Relaxed structures: amorphous Ge15Te44Se41

A learned potential made each cell by melting and quenching, and DFT then relaxed it at 0 K.

A cell of the glass, with its volume free (15 Ge, 41 Se and 44 Te atoms), relaxed in r2SCAN+rVV10:
100
Lattice="14.9789 0 0 0 14.9789 0 0 0 14.9789" pbc="T T T"
Te 8.294 13.371 0.123
Se 14.225 5.224 0.315
Te 3.646 3.451 0.413
Se 2.7 9.16 0.37
Te 0.493 0.21 0.51
Se 3.745 5.961 0.632
Se 10.85 13.213 0.636
Te 4.677 14.707 0.776
Te 7.275 10.377 0.86
Se 6.664 7.781 1.145
Se 11.851 7.988 1.06
Ge 11.005 0.476 1.434
Te 13.987 12.981 1.569
Te 13.131 3.14 1.98
Te 6.55 4.374 2.384
Se 8.904 1.052 2.464
Se 0.701 7.49 2.463
Te 1.55 1.464 2.798
Ge 13.346 7.703 2.837
Te 5.258 10.912 2.824
Se 12.625 0.792 3.109
Ge 5.753 8.39 3.252
Te 3.616 14.692 3.381
Se 8.728 4.578 3.713
Te 9.374 7.066 3.942
Se 12.654 5.743 3.997
Se 3.87 7.256 4.049
Se 13.33 9.572 4.317
Se 11.248 13.167 4.364
Ge 9.42 14.712 4.407
Te 4.812 4.749 4.526
Ge 0.581 8.741 4.495
Se 7.468 13.384 4.553
Te 2.224 10.683 4.822
Se 7.38 8.132 5.026
Te 0.191 13.315 5.112
Te 5.505 1.804 5.462
Se 14.045 0.515 5.977
Se 10.093 1.078 6.249
Ge 13.643 6.098 6.163
Se 0.842 7.103 6.232
Ge 11.903 14.499 6.247
Se 9.754 10.326 6.346
Se 13.767 3.718 6.445
Ge 7.957 11.929 6.38
Se 5.775 10.918 6.518
Te 7.109 3.432 6.963
Te 10.104 5.512 6.96
Te 2.17 13.599 7.071
Te 2.36 2.279 7.598
Te 3.125 4.912 7.654
Te 11.954 7.398 7.661
Te 2.125 10.752 7.808
Te 6.107 6.526 8.106
Se 12.374 13.162 8.125
Ge 10.533 11.683 8.153
Ge 0.048 3.276 8.437
Se 8.592 13.043 8.378
Se 10.911 3.723 8.673
Te 5.024 13.859 8.654
Te 14.76 10.107 8.788
Se 7.327 1.984 9.069
Te 5.616 11.093 9.058
Te 7.59 8.422 9.443
Se 13.657 1.668 9.55
Te 0.299 5.562 9.693
Se 11.098 10.1 9.849
Ge 9.084 3.276 10.064
Te 4.504 5.025 10.111
Te 3.619 8.179 10.788
Te 3.666 14.609 10.877
Se 13.993 12.495 11.098
Se 8.04 5.06 11.262
Se 0.086 1.095 11.408
Se 2.722 3.277 11.396
Ge 11.822 11.641 11.526
Se 10.155 13.363 11.586
Se 14.02 4.749 11.712
Se 2.752 10.521 11.712
Se 10.063 2.123 11.898
Te 6.286 8.66 11.925
Se 6.317 12.434 11.993
Te 5.893 0.086 12.491
Te 11.044 6.587 12.659
Te 13.508 14.575 12.666
Ge 8.52 12.111 12.817
Te 5.11 3.106 12.992
Se 14.678 8.3 13.033
Se 8.908 9.786 13.026
Ge 8.838 3.774 13.129
Te 1.02 4.118 13.299
Te 2.143 7.079 13.754
Te 11.901 10.386 13.786
Te 4.236 10.583 13.811
Ge 13.098 6.973 14.216
Se 7.338 2.644 14.527
Se 9.813 5.396 14.543
Te 12.047 2.092 14.615
Te 2.599 13.216 14.717
Te 14.554 10.906 14.82

A cell of the glass, with its volume free (15 Ge, 41 Se and 44 Te atoms), relaxed in r2SCAN+rVV10:
100
Lattice="14.835 0 0 0 14.835 0 0 0 14.835" pbc="T T T"
Se 8.688 2.095 0.448
Se 0.471 0.268 0.606
Te 7.946 9.313 0.694
Se 0.378 11.167 0.69
Ge 6.738 0.786 0.827
Se 7.606 13.385 0.916
Se 14.16 3.997 1.247
Ge 14.026 13.205 1.154
Se 10.037 5.155 1.39
Se 6.261 4.936 1.606
Te 3.192 12.771 2.011
Ge 8.266 3.724 2.082
Ge 1.427 4.888 2.056
Se 11.678 1.361 2.564
Se 5.606 0.968 2.842
Se 11.353 8.326 2.808
Se 2.967 3.322 3.025
Te 6.189 13.056 3.088
Ge 13.029 3.245 3.202
Te 6.984 10.062 3.164
Ge 4.785 4.842 3.464
Ge 10.48 6.201 3.463
Se 13.851 13.015 3.533
Se 4.159 7.148 3.609
Se 2.353 14.591 3.697
Se 0.458 6.16 3.793
Te 2.261 10.552 3.754
Ge 13.053 0.299 4.172
Se 8.76 2.717 4.185
Te 13.449 8.716 4.355
Se 14.492 2.122 4.728
Se 11.969 4.818 4.693
Se 8.472 6.662 4.683
Te 9.509 10.371 4.795
Ge 2.316 6.928 5.102
Te 8.272 13.877 5.149
Te 4.407 11.289 5.33
Ge 7.981 4.501 5.516
Se 5.605 4.191 5.608
Se 1.449 8.95 5.924
Te 12.427 10.742 5.959
Te 3.229 13.993 6.025
Se 11.989 14.38 6.202
Te 6.634 0.897 6.301
Se 2.333 5.09 6.675
Se 2.455 1.665 6.854
Te 8.261 11.418 7.041
Te 10.676 2.261 7.097
Se 5.07 8.471 7.057
Te 1 12.469 7.319
Te 13.579 5.832 7.551
Se 9.044 4.311 7.665
Te 11.232 7.23 7.817
Te 14.063 14.438 7.811
Se 12.323 9.551 8.252
Se 5.544 14.453 8.362
Ge 3.852 5.226 8.514
Ge 3.965 1.446 8.616
Se 5.658 6.812 8.585
Se 5.371 3.356 8.731
Te 4.183 10.404 8.699
Te 8.443 9.132 8.772
Te 0.421 9.168 9.35
Se 14.572 2.786 9.484
Te 11.294 1.295 9.595
Te 8.944 14.556 9.853
Ge 13.594 4.913 9.955
Se 10.078 10.269 10.423
Te 2.897 8.919 10.649
Te 6.297 10.821 10.626
Te 11.005 4.406 10.704
Se 3.002 1.115 10.769
Te 2.539 5.453 10.775
Ge 1.583 3.023 10.966
Te 12.943 12.294 11.026
Te 0.35 13.871 11.286
Te 4.804 12.989 11.444
Te 6.356 4.557 11.62
Te 11.593 7.173 11.694
Se 14.22 6.216 11.812
Te 6.832 1.879 11.904
Te 13.952 9.887 11.852
Te 8.656 7.606 12.209
Te 8.827 13.909 12.476
Te 8.857 10.993 12.613
Ge 14.501 0.719 13.233
Se 12.058 1.014 13.172
Se 0.868 2.79 13.215
Te 2.927 11.962 13.21
Te 11.736 3.508 13.275
Se 7.725 5.644 13.526
Te 4.975 1.283 13.853
Te 2.247 8.154 14.017
Se 11.604 7.21 14.297
Te 5.139 8.555 14.62
Te 2.757 5.569 14.731
Se 13.835 7.653 14.777
Te 12.855 10.257 14.833
Se 4.772 11.142 14.788
Se 12.044 12.974 14.829

A cell of the glass, with its volume free (15 Ge, 41 Se and 44 Te atoms), relaxed in r2SCAN+rVV10:
100
Lattice="15.0305 0 0 0 15.0305 0 0 0 15.0305" pbc="T T T"
Se 1.81 11.24 0.012
Te 12.845 11.898 0.146
Te 1.466 14.645 0.176
Te 1.921 8.674 0.303
Te 10.679 10.256 0.366
Te 9.515 14.16 0.645
Se 8.648 1.486 0.742
Se 12.628 1.911 0.743
Se 11.565 8.042 1.234
Te 4.718 8.608 1.409
Se 10.319 4.783 1.688
Ge 10.569 2.422 1.839
Se 5.185 11.058 1.813
Te 4.358 2.22 1.91
Ge 2.928 11.827 2.036
Se 3.446 14.107 2.077
Te 1.544 2.73 2.64
Se 1.623 5.267 2.648
Te 8.427 13.146 3.044
Te 11.659 13.118 3.202
Se 6.214 4.468 3.283
Te 14.412 13.488 3.438
Te 10.662 8.156 3.688
Se 1.797 10.782 3.863
Se 10.919 1.546 4.037
Te 4.408 7.604 3.999
Te 13.904 2.723 4.266
Te 8.546 0.523 4.498
Te 7.438 6.434 4.507
Te 1.25 6.112 5.049
Ge 3.643 9.893 5.044
Se 5.434 0.819 5.05
Te 9.57 4.775 5.076
Te 12.938 8.69 5.114
Te 13.562 5.895 5.208
Ge 5.982 3.164 5.283
Se 5.339 11.534 5.31
Te 2.855 0.639 5.416
Se 11.821 11.679 5.41
Te 14.511 0.336 5.475
Se 3.979 4.105 6.277
Te 9.446 11.586 6.35
Se 8.061 3.225 6.508
Te 9.015 8.849 6.602
Se 2.762 9.134 7.125
Se 0.599 2.823 7.606
Te 11.334 14.907 7.604
Te 5.964 11.243 7.783
Ge 3.049 14.933 7.901
Te 11.144 7.497 8.049
Se 1.887 12.834 8.091
Te 0.657 5.314 8.235
Te 14.668 10.129 8.204
Se 6.137 6.669 8.286
Ge 4.628 4.83 8.395
Ge 3.461 11.053 8.419
Te 12.117 3.065 8.49
Se 5.367 14.963 8.473
Se 12.455 11.126 8.975
Te 9.071 14.942 9.279
Te 13.022 13.674 9.447
Te 1.764 1.539 9.568
Te 12.845 5.394 9.712
Se 14.624 8.081 9.736
Te 9.169 12.229 9.702
Se 2.696 5.402 9.778
Se 5.814 3.434 9.911
Se 8.048 9.081 10.096
Ge 6.767 5.583 10.309
Ge 9.801 7.459 10.286
Te 13.358 1.647 10.684
Ge 5.195 14.101 10.69
Se 9.024 5.227 10.788
Te 3.522 10.515 10.984
Se 5.763 11.746 10.964
Se 2.931 14.338 11.444
Se 5.455 6.915 11.771
Te 1.112 8.071 11.847
Te 0.171 12.52 11.815
Se 11.229 1.871 12.113
Te 6.768 0.424 12.224
Se 10.751 8.302 12.334
Ge 8.852 9.724 12.263
Se 9.191 12.059 12.367
Te 12.995 11.014 12.481
Se 3.159 2.686 12.978
Se 14.269 4.079 13.039
Te 14.431 14.852 13.094
Ge 3.344 0.39 13.572
Ge 12.184 3.213 13.845
Ge 6.112 6.002 13.83
Te 14.186 8.175 13.84
Se 6.804 3.751 13.936
Se 7.362 9.392 14.129
Se 10.467 4.782 14.328
Se 5.494 14.645 14.294
Ge 4.54 3.474 14.732
Se 7.913 7.217 14.808
Te 14.74 5.61 15.022
Se 4.034 5.816 15.022

A cell of the glass, with its volume free (15 Ge, 41 Se and 44 Te atoms), relaxed in r2SCAN+rVV10:
100
Lattice="15.0412 0 0 0 15.0412 0 0 0 15.0412" pbc="T T T"
Te 6.7 7.331 0.042
Se 14.917 2.495 0.17
Se 12.492 5.602 0.339
Ge 14.786 4.857 0.397
Te 3.366 1.068 0.453
Te 1.555 14.099 0.874
Te 5.76 14.7 1.005
Se 13.944 11.399 1.204
Se 5.765 10.6 1.511
Te 3.306 4.75 1.899
Se 6.738 2.371 2.496
Te 12.592 0.949 2.786
Te 7.902 4.768 2.833
Te 0.725 5.291 2.766
Te 11.979 5.286 2.806
Te 10.565 2.94 2.937
Te 8.021 10.611 2.954
Se 2.215 10.994 3.037
Te 11.38 12.879 2.954
Te 8.639 13.354 2.982
Te 4.363 7.018 3.079
Ge 4.548 11.036 3.465
Te 1.941 14.305 3.658
Te 1.333 1.971 3.881
Se 5.421 13.117 4.342
Te 13.928 8.248 4.359
Te 5.277 2.074 4.521
Te 10.696 10.482 4.659
Se 10.328 7.92 4.985
Te 13.89 1.681 5.083
Ge 7.153 5.712 5.135
Se 7.931 8.01 5.088
Se 5.007 9.421 5.157
Se 4.796 5.939 5.348
Ge 1.6 10.657 5.332
Te 14.027 10.86 5.36
Se 2.821 8.726 6.032
Se 8.847 2.657 6.136
Te 7.075 0.841 6.213
Te 0.353 6.975 6.311
Te 0.243 13.875 6.371
Se 11.328 13.259 6.627
Te 12.021 4.883 6.681
Se 7.793 11.184 6.812
Se 2.367 12.432 6.754
Te 5.557 12.542 6.795
Se 7.917 4.613 7.117
Se 11.348 0.499 7.345
Ge 13.328 6.771 7.914
Se 12.365 8.865 8.374
Te 4.112 0.534 8.456
Se 2.801 5.992 8.648
Te 9.869 8.08 8.626
Se 11.167 12.017 8.599
Se 11.055 3.846 8.797
Ge 8.803 12.057 8.754
Se 14.412 13.401 8.825
Se 14.575 2.202 8.862
Ge 13.106 0.313 8.974
Te 5.346 9.251 8.956
Te 6.907 6.993 9.106
Se 8.014 14.265 9.235
Te 4.699 4.316 9.336
Se 2.891 2.426 9.721
Ge 13.154 3.763 9.95
Se 14.155 5.897 9.969
Ge 3.411 7.869 9.976
Te 3.657 13.364 9.979
Te 6.996 2.09 10.392
Te 1.262 9.314 10.362
Se 11.719 0.137 10.872
Se 8.238 11.066 10.869
Te 8.753 4.333 11.053
Te 9.578 7.382 11.346
Ge 7.458 13.26 11.306
Se 5.201 13.615 12.037
Se 4.091 6.984 12.094
Se 0.462 0.351 12.169
Se 1.753 3.925 12.223
Te 2.505 10.911 12.177
Se 12.8 3.371 12.277
Te 12.122 8.015 12.378
Se 13.687 12.079 12.378
Ge 13.336 14.428 12.419
Te 5.278 1.904 12.574
Ge 14.954 2.559 12.847
Te 5.816 8.711 12.908
Se 8.669 14.179 13.129
Ge 7.968 4.195 13.527
Te 1.097 6.044 13.561
Se 5.583 4.2 13.745
Ge 7.171 0.703 14.093
Se 10.421 11.264 14.45
Se 8.935 6.138 14.473
Ge 12.582 12.267 14.487
Se 12.282 14.631 14.55
Te 2.404 9.561 14.588
Se 8.764 2.337 14.792
Te 11.179 8.876 14.818
Te 14.75 9.313 14.943

A cell of the glass, with its volume free (15 Ge, 41 Se and 44 Te atoms), relaxed in r2SCAN+rVV10:
100
Lattice="14.8473 0 0 0 14.8473 0 0 0 14.8473" pbc="T T T"
Se 3.505 2.784 0.533
Te 8.335 3.606 0.675
Te 11.579 14.226 0.691
Se 11.794 5.708 0.9
Se 14.593 8.218 0.896
Se 0.418 0.058 1.09
Se 5.208 13.842 1.344
Ge 10.052 9.091 1.437
Te 2.377 10.896 1.439
Se 11.99 1.729 1.72
Se 8.297 7.486 1.711
Se 9.029 11.224 1.699
Ge 1.605 2.034 1.787
Te 14.453 10.637 1.795
Se 14.803 3.753 1.991
Ge 9.642 5.482 1.966
Se 2.754 6.514 2.35
Ge 12.991 7.185 2.338
Se 6.386 0.743 2.379
Ge 4.583 2.299 2.605
Se 5.319 10.123 2.658
Se 11.512 8.744 3.326
Ge 5.042 12.413 3.264
Se 14.743 14.162 3.281
Ge 1.033 5.302 3.45
Ge 7.506 10.653 3.488
Se 5.788 4.1 3.574
Ge 12.935 0.852 3.74
Se 2.732 1.395 3.777
Te 11.625 11.888 4.078
Ge 4.039 5.62 4.164
Te 9.77 2.586 4.258
Se 9.813 5.182 4.312
Se 2.942 12.78 4.333
Se 14.011 6.468 4.357
Se 7.013 12.72 4.579
Se 8.513 9.167 5.024
Te 11.028 14.445 5.029
Se 13.744 2.66 5.134
Se 2.232 4.618 5.368
Te 5.216 7.541 5.375
Se 1.787 9.071 5.377
Te 13.824 11.488 5.751
Ge 2.938 11.058 6.003
Se 5.058 1.616 6.162
Te 9.483 10.949 6.562
Se 5.188 10.924 6.848
Te 7.137 6.246 6.924
Te 9.131 2.287 7.012
Te 7.149 0.414 7.092
Se 11.068 7.785 7.071
Te 14.309 1.406 7.285
Te 0.381 8.47 7.536
Te 3.188 0.769 7.642
Te 11.738 5.346 7.628
Se 1.715 12.168 7.748
Te 12.526 13.051 7.741
Te 5.466 4.501 8.265
Se 4.358 9.513 8.561
Te 0.66 4.384 8.73
Te 2.168 6.748 8.742
Te 7.976 10.147 8.826
Te 9.402 4.921 9.043
Te 12.704 2.45 9.279
Ge 11.198 8.382 9.396
Ge 2.978 11.208 9.524
Te 2.687 2.664 9.604
Se 13.302 11.478 9.641
Te 10.798 0.35 9.718
Se 10.19 10.473 10.025
Se 13.399 8.28 10.19
Se 4.41 12.928 10.429
Te 7.992 13.652 10.519
Se 0.776 14.255 10.487
Se 9.745 6.913 10.648
Se 5.911 4.971 10.709
Te 6.729 1.334 10.871
Se 1.776 10.01 11.139
Ge 13.73 13.093 11.321
Se 5.727 9.47 11.708
Te 12.817 5.918 11.775
Te 4.024 6.362 11.937
Se 11.925 14.595 11.949
Te 11.435 3.455 12.623
Te 1.802 4.053 12.606
Ge 3.611 10.252 12.657
Te 1.559 0.235 12.765
Te 3.991 12.808 12.943
Te 9.024 4.765 13.137
Te 8.201 12.844 13.149
Te 14.576 2.292 13.272
Te 0.279 6.271 13.257
Te 11.456 11.629 13.428
Se 14.089 11.973 13.38
Te 6.222 1.325 13.529
Te 6.964 8.684 13.731
Te 11.11 8.94 13.922
Te 5.53 6.238 14.173
Te 8.955 0.376 14.366
Se 2.974 9.066 14.604

A cell of the glass, with its volume free (15 Ge, 41 Se and 44 Te atoms), relaxed in r2SCAN+rVV10:
100
Lattice="14.934 0 0 0 14.934 0 0 0 14.934" pbc="T T T"
Te 5.121 0.914 0.018
Te 13.174 14.733 0.328
Se 0.026 1.743 0.374
Se 10.948 8.051 0.427
Te 5.942 7.08 0.642
Te 2.109 8.005 0.59
Se 10.74 11.961 0.655
Se 5.906 4.519 0.928
Se 6.961 10.684 0.992
Te 2.394 3.929 1.249
Ge 11.702 9.989 1.558
Se 14.034 10.52 1.659
Te 11.04 1.456 1.759
Te 14.81 4.7 1.955
Te 4.835 14.012 2.084
Ge 10.385 7.385 2.668
Te 3.928 9.792 2.786
Te 7.084 12.538 2.771
Se 14.34 14.31 2.945
Se 8.915 2.402 3.113
Se 11.547 5.356 3.152
Te 2.65 2.079 3.37
Te 2.26 11.904 3.374
Te 8.025 6.678 3.51
Te 0.53 7.022 3.458
Te 5.369 2.217 3.649
Ge 12.554 0.686 3.781
Se 11.15 9.367 3.774
Ge 9.455 4.515 3.936
Te 3.53 5.695 4.446
Se 13.528 2.598 4.873
Se 5.189 9.462 4.968
Te 0.582 10.315 4.961
Se 5.751 4.371 5.105
Te 13.16 12.436 5.075
Se 11.161 14.267 5.154
Te 13.684 7.191 5.577
Te 8.112 10.538 5.711
Se 1.433 14.776 5.657
Te 3.661 7.741 6.206
Te 6.87 12.984 6.216
Ge 0.169 1.747 6.418
Se 9.703 4.307 6.364
Te 8.263 2.248 6.816
Se 5.158 0.745 7
Se 1.627 3.542 6.995
Se 6.754 6.966 7.326
Te 9.373 12.461 7.305
Te 12.598 10.963 7.429
Ge 3.088 14.506 7.365
Te 1.012 11.496 7.55
Se 3.49 12.161 7.517
Te 10.321 0.777 7.951
Te 0.228 7.114 7.987
Se 14.047 1.42 8.547
Te 8.555 5.777 8.872
Ge 0.366 3.426 9.011
Se 13.804 5.284 9.149
Se 9.896 9.422 9.267
Ge 5.088 1.021 9.399
Se 3.731 5.609 9.386
Ge 5.552 7.166 9.353
Te 12.445 12.893 9.413
Se 6.65 10.989 9.505
Se 2.735 0.468 9.573
Te 6.294 3.293 9.87
Te 4.208 9.306 9.975
Te 0.146 13.49 10.129
Se 9.791 1.281 10.415
Te 10.73 3.669 10.555
Te 2.189 7.304 10.57
Te 11.188 7.642 10.553
Te 13.519 9.105 10.811
Se 7.278 6.833 10.92
Ge 8.592 10.607 10.88
Se 6.409 14.603 10.867
Se 1.703 3.084 11.012
Te 1.375 11.178 10.962
Te 5.228 12.388 11.223
Se 9.639 12.718 11.434
Se 13.663 1.472 11.843
Te 5.149 3.752 12.374
Te 0.839 4.831 12.65
Te 12.559 10.866 12.757
Te 3.603 14.706 12.905
Se 11.855 0.511 12.972
Se 8.437 9.473 12.953
Ge 10.262 3.802 13.129
Se 8.402 13.369 13.34
Ge 14.042 3.113 13.529
Se 8.903 5.684 13.692
Se 8.727 2.108 13.817
Se 0.241 7.99 13.759
Ge 7.228 3.991 13.913
Se 4.125 7.62 13.883
Te 1.938 11.415 13.893
Se 1.425 13.944 14.089
Se 12.205 4.409 14.334
Ge 14.479 10.214 14.303
Ge 8.71 11.298 14.475
